Relaxed surfaces of CaRu2Ge2 (I4/mmm)

Miller indices refer to the conventional cell with roughly a = 4.3 Å, c = 10.0 Å. A slab's termination, or an adsorbate's site, needn't be the most stable one. Unless it was free, the lattice is the bulk crystal's, which may come from another functional.

A (001) slab (4 Ca, 8 Ge and 8 Ru atoms), relaxed in r2SCAN:
20
Lattice="6.0232 0 0 0 6.0232 0 0 0 24.9684" pbc="T T F"
Ca 0 0 7.897
Ge 3.012 0 8.821
Ge 0 3.012 8.821
Ru 1.519 1.519 9.979
Ru 4.504 1.519 9.979
Ru 1.519 4.504 9.979
Ru 4.504 4.504 9.979
Ge 0 0 11.134
Ge 3.012 3.012 11.17
Ca 3.012 0 12.484
Ca 0 3.012 12.484
Ge 0 0 13.799
Ge 3.012 3.012 13.834
Ru 1.492 1.492 14.989
Ru 4.531 1.492 14.989
Ru 1.492 4.531 14.989
Ru 4.531 4.531 14.989
Ge 3.012 0 16.148
Ge 0 3.012 16.148
Ca 3.012 3.012 17.072

A (001) slab with H added as an adsorbate (4 Ca, 8 Ge, 1 H and 8 Ru atoms), relaxed in r2SCAN with the first 13 atoms held:
21
Lattice="6.0232 0 0 0 6.0232 0 0 0 24.9684" pbc="T T F"
Ca 0 0 6.647
Ge 3.012 0 7.571
Ge 0 3.012 7.571
Ru 1.519 1.519 8.729
Ru 4.504 1.519 8.729
Ru 1.519 4.504 8.729
Ru 4.504 4.504 8.729
Ge 0 0 9.884
Ge 3.012 3.012 9.92
Ca 3.012 0 11.234
Ca 0 3.012 11.234
Ge 0 0 12.549
Ge 3.012 3.012 12.584
Ru 1.508 1.492 13.719
Ru 1.508 4.531 13.719
Ru 4.515 1.46 13.81
Ru 4.515 4.563 13.81
H 4.965 0 14.707
Ge 0.012 3.012 14.836
Ge 2.871 0 15.039
Ca 2.992 3.012 15.845

A (001) slab with H added as an adsorbate (4 Ca, 8 Ge, 1 H and 8 Ru atoms), relaxed in r2SCAN with the first 13 atoms held:
21
Lattice="6.0232 0 0 0 6.0232 0 0 0 24.9684" pbc="T T F"
Ca 0 0 6.647
Ge 3.012 0 7.571
Ge 0 3.012 7.571
Ru 1.519 1.519 8.729
Ru 4.504 1.519 8.729
Ru 1.519 4.504 8.729
Ru 4.504 4.504 8.729
Ge 0 0 9.884
Ge 3.012 3.012 9.92
Ca 3.012 0 11.234
Ca 0 3.012 11.234
Ge 0 0 12.549
Ge 3.012 3.012 12.584
Ru 1.505 1.474 13.74
Ru 4.517 1.474 13.734
Ru 1.505 4.549 13.74
Ru 4.517 4.55 13.734
Ge 3.011 0 14.903
Ge 0 3.012 14.87
Ca 3.031 3.012 15.81
H 5.984 3.012 16.485
